Relaxed structures from a DFT study of the (21-31) twin boundary in hcp Re

They can include metastable forms and reference structures, such as a clean host or a free molecule. Learned potentials proposed many of the starting structures, and made any amorphous part.

One form of the boundary (Re54), relaxed in r2SCAN:
{"group": "P2_1/m", "cell": {"a": 5.246, "b": 24.361, "c": 6.537, "beta": 104.35}, "sites": [["Re", "2e", 0.0381, 0.25, 0.5923], ["Re", "2e", 0.0516, 0.75, 0.0218], ["Re", "2e", 0.4657, 0.75, 0.3866], ["Re", "4f", 0.0247, 0.5581, 0.7101], ["Re", "4f", 0.0958, 0.1235, 0.9973], ["Re", "4f", 0.1241, 0.5512, 0.3195], ["Re", "4f", 0.1677, 0.6672, 0.738], ["Re", "4f", 0.2238, 0.1339, 0.6042], ["Re", "4f", 0.2502, 0.6578, 0.3523], ["Re", "4f", 0.2559, 0.0147, 0.0261], ["Re", "4f", 0.3145, 0.1951, 0.2926], ["Re", "4f", 0.3594, 0.0221, 0.6309], ["Re", "4f", 0.4127, 0.5924, 0.0546], ["Re", "4f", 0.4513, 0.1979, 0.9388], ["Re", "4f", 0.4923, 0.0876, 0.338]]}

One form of the boundary (Re56), relaxed in r2SCAN:
{"group": "P2_1/c", "cell": {"a": 6.537, "b": 25.123, "c": 5.246, "beta": 104.35}, "sites": [["Re", "4e", 0.0958, 0.681, 0.647], ["Re", "4e", 0.1096, 0.5741, 0.7883], ["Re", "4e", 0.1426, 0.0333, 0.4353], ["Re", "4e", 0.1619, 0.2399, 0.1989], ["Re", "4e", 0.1658, 0.6046, 0.2999], ["Re", "4e", 0.1687, 0.1447, 0.5711], ["Re", "4e", 0.172, 0.7112, 0.1397], ["Re", "4e", 0.1949, 0.0025, 0.9481], ["Re", "4e", 0.2193, 0.111, 0.0931], ["Re", "4e", 0.437, 0.6358, 0.0148], ["Re", "4e", 0.4607, 0.5366, 0.1724], ["Re", "4e", 0.4862, 0.066, 0.8241], ["Re", "4e", 0.4901, 0.6675, 0.5135], ["Re", "4e", 0.4939, 0.7313, 0.9149]]}

One form of the boundary (Re56), relaxed in r2SCAN:
{"group": "P2_1", "cell": {"a": 5.246, "b": 25.269, "c": 6.537, "beta": 104.35}, "sites": [["Re", "2a", 0.0021, 0.7073, 0.0495], ["Re", "2a", 0.03, 0.3476, 0.5559], ["Re", "2a", 0.0395, 0.5166, 0.8897], ["Re", "2a", 0.0565, 0.0234, 0.7259], ["Re", "2a", 0.0657, 0.629, 0.3116], ["Re", "2a", 0.074, 0.1842, 0.3345], ["Re", "2a", 0.1087, 0.9121, 0.1436], ["Re", "2a", 0.1337, 0.3427, 0.1674], ["Re", "2a", 0.1362, 0.7417, 0.4426], ["Re", "2a", 0.1747, 0.4528, 0.5932], ["Re", "2a", 0.1868, 0.0849, 0.4303], ["Re", "2a", 0.2027, 0.9181, 0.7498], ["Re", "2a", 0.2206, 0.6172, 0.9259], ["Re", "2a", 0.2462, 0.8071, 0.1535], ["Re", "2a", 0.2727, 0.2819, 0.8571], ["Re", "2a", 0.2735, 0.0987, 0.0395], ["Re", "2a", 0.2789, 0.4471, 0.205], ["Re", "2a", 0.325, 0.5558, 0.6273], ["Re", "2a", 0.3371, 0.9816, 0.4568], ["Re", "2a", 0.3628, 0.8155, 0.7693], ["Re", "2a", 0.3671, 0.2673, 0.4773], ["Re", "2a", 0.4065, 0.3856, 0.911], ["Re", "2a", 0.417, 0.7208, 0.8939], ["Re", "2a", 0.427, 0.1719, 0.7453], ["Re", "2a", 0.4279, 0.5549, 0.233], ["Re", "2a", 0.4404, 0.9899, 0.0595], ["Re", "2a", 0.4475, 0.6572, 0.6114], ["Re", "2a", 0.4902, 0.876, 0.4775]]}

One form of the boundary (Re114), relaxed in r2SCAN:
114
Lattice="6.8655 -6.3332 0 3.6259 6.3332 0 0 0 25.766" pbc="T T T"
Re 6.532 -4.269 0.702
Re 4.922 2.033 0.724
Re 5.366 -1.791 0.846
Re 3.761 4.498 0.851
Re 2.771 -2.14 1.607
Re 8.009 -2.118 1.565
Re 6.802 0.379 1.721
Re 1.586 0.372 1.752
Re 9.462 0.06 2.422
Re 4.176 0.055 2.509
Re 4.637 -3.806 2.621
Re 3.01 2.516 2.657
Re 7.265 -4.113 3.358
Re 5.615 2.243 3.379
Re 4.481 4.709 3.433
Re 6.149 -1.665 3.45
Re 8.756 -1.937 4.23
Re 3.589 -1.956 4.28
Re 7.572 0.61 4.359
Re 2.236 0.542 4.475
Re 4.896 0.172 5.11
Re 10.066 0.247 5.051
Re 5.4 -3.543 5.345
Re 3.697 2.633 5.297
Re 5.271 4.551 5.887
Re 8.028 -3.739 5.999
Re 6.865 -1.248 6.032
Re 6.464 2.248 6.1
Re 4.407 -1.953 7.236
Re 0.951 0.303 7.159
Re 8.518 0.547 7.188
Re 3.489 0.624 7.211
Re 2.746 4.439 7.279
Re 6.99 -1.771 8.391
Re 5.413 4.496 8.398
Re 6.669 2.13 8.555
Re 1.412 2.329 8.584
Re 5.563 -3.854 9.144
Re 3.947 2.495 9.112
Re 5.093 -0.017 9.198
Re 10.254 0.041 9.375
Re 2.476 0.297 9.976
Re 7.722 0.263 9.987
Re 3.746 -2.165 10.132
Re 8.999 -2.141 10.227
Re 6.298 -1.857 10.988
Re 4.709 4.482 10.971
Re 7.462 -4.329 11.109
Re 5.824 2.014 11.111
Re 4.835 -4.041 11.791
Re 3.229 2.291 11.773
Re 4.397 -0.19 11.909
Re 9.667 -0.181 12.001
Re 1.792 0.135 12.682
Re 7.022 0.156 12.693
Re 2.97 -2.358 12.832
Re 8.2 -2.347 12.86
Re 5.569 -2.033 13.607
Re 3.96 4.269 13.585
Re 6.731 -4.498 13.734
Re 5.125 1.791 13.729
Re 2.482 2.118 14.448
Re 7.721 2.14 14.49
Re 3.689 -0.379 14.604
Re 8.905 -0.372 14.635
Re 1.03 -0.06 15.305
Re 6.316 -0.055 15.392
Re 7.482 -2.516 15.54
Re 5.854 3.806 15.504
Re 3.226 4.113 16.241
Re 6.01 -4.709 16.316
Re 4.876 -2.243 16.262
Re 4.342 1.665 16.333
Re 1.735 1.937 17.113
Re 2.919 -0.61 17.242
Re 6.902 1.956 17.163
Re 8.256 -0.542 17.358
Re 0.425 -0.247 17.934
Re 5.595 -0.172 17.993
Re 6.794 -2.633 18.18
Re 5.092 3.543 18.228
Re 5.22 -4.551 18.77
Re 3.627 1.248 18.915
Re 2.463 3.739 18.882
Re 4.027 -2.248 18.983
Re 9.541 -0.303 20.042
Re 7.002 -0.624 20.094
Re 1.973 -0.547 20.071
Re 6.084 1.953 20.119
Re 7.745 -4.439 20.162
Re 5.078 -4.496 21.281
Re 3.502 1.771 21.274
Re 3.822 -2.13 21.438
Re 9.079 -2.329 21.467
Re 6.544 -2.495 21.995
Re 4.929 3.854 22.027
Re 5.398 0.017 22.081
Re 0.238 -0.041 22.258
Re 2.769 -0.263 22.87
Re 8.016 -0.297 22.859
Re 6.746 2.165 23.015
Re 1.492 2.141 23.11
Re 5.783 -4.482 23.854
Re 4.193 1.857 23.871
Re 4.668 -2.014 23.994
Re 3.029 4.329 23.992
Re 7.263 -2.291 24.656
Re 5.656 4.041 24.674
Re 6.094 0.19 24.792
Re 0.824 0.181 24.884
Re 3.469 -0.156 25.576
Re 8.7 -0.135 25.565
Re 2.292 2.347 25.743
Re 7.521 2.358 25.715

The cleaved cell (Re56), relaxed in r2SCAN:
56
Lattice="5.2457 0 0 -1.6198 6.3332 0 0 0 38.1228" pbc="T T F"
Re 3.031 2.529 7.18
Re 4.506 0.339 7.287
Re 1.849 0.473 7.865
Re 1.389 4.437 8.036
Re 3.962 4.739 8.678
Re -0.157 2.299 8.754
Re 2.546 2.525 9.658
Re 3.723 0.063 9.784
Re 1.086 0.365 10.472
Re 0.662 4.23 10.621
Re 3.254 4.542 11.376
Re 4.444 2.056 11.513
Re 1.791 2.366 12.29
Re 1.345 6.223 12.422
Re 0.333 0.198 13.151
Re -0.102 4.032 13.299
Re 2.518 4.354 14.061
Re 3.69 1.882 14.195
Re 1.057 2.201 14.956
Re 0.644 6.032 15.025
Re 4.822 0.043 15.763
Re -0.807 3.815 15.972
Re 1.802 4.163 16.741
Re 2.977 1.729 16.908
Re -0.14 5.885 17.515
Re 0.39 2.048 17.747
Re 2.39 6.217 18.317
Re 3.727 3.726 18.661
Re 0.94 4.212 19.422
Re -0.752 6.255 19.915
Re 2.331 2.1 20.155
Re -0.288 2.097 20.652
Re 1.874 6.249 20.861
Re 3.587 4.22 21.37
Re 1.12 3.737 22.132
Re -0.221 6.234 22.464
Re 3.032 2.058 23.038
Re 2.491 5.887 23.262
Re 0.366 1.736 23.878
Re -0.807 4.183 24.046
Re 1.825 3.827 24.813
Re 2.218 0.056 25.02
Re 3.27 6.05 25.746
Re 3.699 2.206 25.806
Re 1.103 1.894 26.604
Re -0.074 4.368 26.736
Re 2.573 4.05 27.502
Re 2.99 0.2 27.664
Re -1.229 6.229 28.346
Re 4.461 2.347 28.472
Re 1.762 2.124 29.379
Re 0.63 4.573 29.444
Re 3.301 4.265 30.086
Re 3.77 0.299 30.272
Re 1.179 0.171 30.843
Re -0.307 2.369 30.943

The cleaved cell (Re56), relaxed in r2SCAN:
56
Lattice="5.2457 0 0 -1.6198 6.3332 0 0 0 38.1228" pbc="T T F"
Re 0.743 2.494 6.864
Re 3.385 2.61 7.487
Re 4.336 0.26 7.707
Re 1.749 0.608 8.284
Re 1.304 4.362 8.329
Re 4.013 4.754 9.097
Re -0.077 2.239 9.363
Re 2.527 2.574 10.028
Re 3.717 0.081 10.208
Re 1.091 0.362 10.937
Re 0.634 4.235 11.069
Re 3.238 4.557 11.807
Re 4.422 2.07 11.973
Re 1.79 2.371 12.703
Re 1.347 6.226 12.873
Re 0.322 0.203 13.582
Re -0.105 4.034 13.744
Re 2.513 4.349 14.499
Re 3.681 1.883 14.638
Re 1.051 2.196 15.389
Re 0.633 6.03 15.464
Re 4.809 0.035 16.196
Re -0.812 3.806 16.416
Re 1.791 4.153 17.177
Re 2.963 1.721 17.348
Re -0.153 5.875 17.958
Re 0.377 2.041 18.185
Re 2.379 6.209 18.752
Re 3.713 3.713 19.102
Re 0.928 4.205 19.855
Re -0.775 6.244 20.357
Re 2.306 2.091 20.593
Re -0.313 2.091 21.086
Re 1.847 6.244 21.298
Re 3.55 4.214 21.807
Re 1.084 3.729 22.565
Re -0.253 6.226 22.909
Re 2.995 2.056 23.477
Re 2.458 5.888 23.699
Re 0.331 1.735 24.311
Re -0.849 4.175 24.487
Re 1.795 3.818 25.232
Re 2.185 0.054 25.46
Re 3.243 6.052 26.185
Re 3.664 2.223 26.29
Re 1.052 1.893 27.047
Re -0.106 4.349 27.158
Re 2.526 4.054 27.913
Re 2.956 0.225 28.096
Re -1.267 6.223 28.761
Re 4.433 2.405 29.026
Re 1.736 2.014 29.794
Re 0.552 4.59 29.83
Re 3.143 4.248 30.418
Re 3.807 0.261 30.637
Re 1.166 0.147 31.258
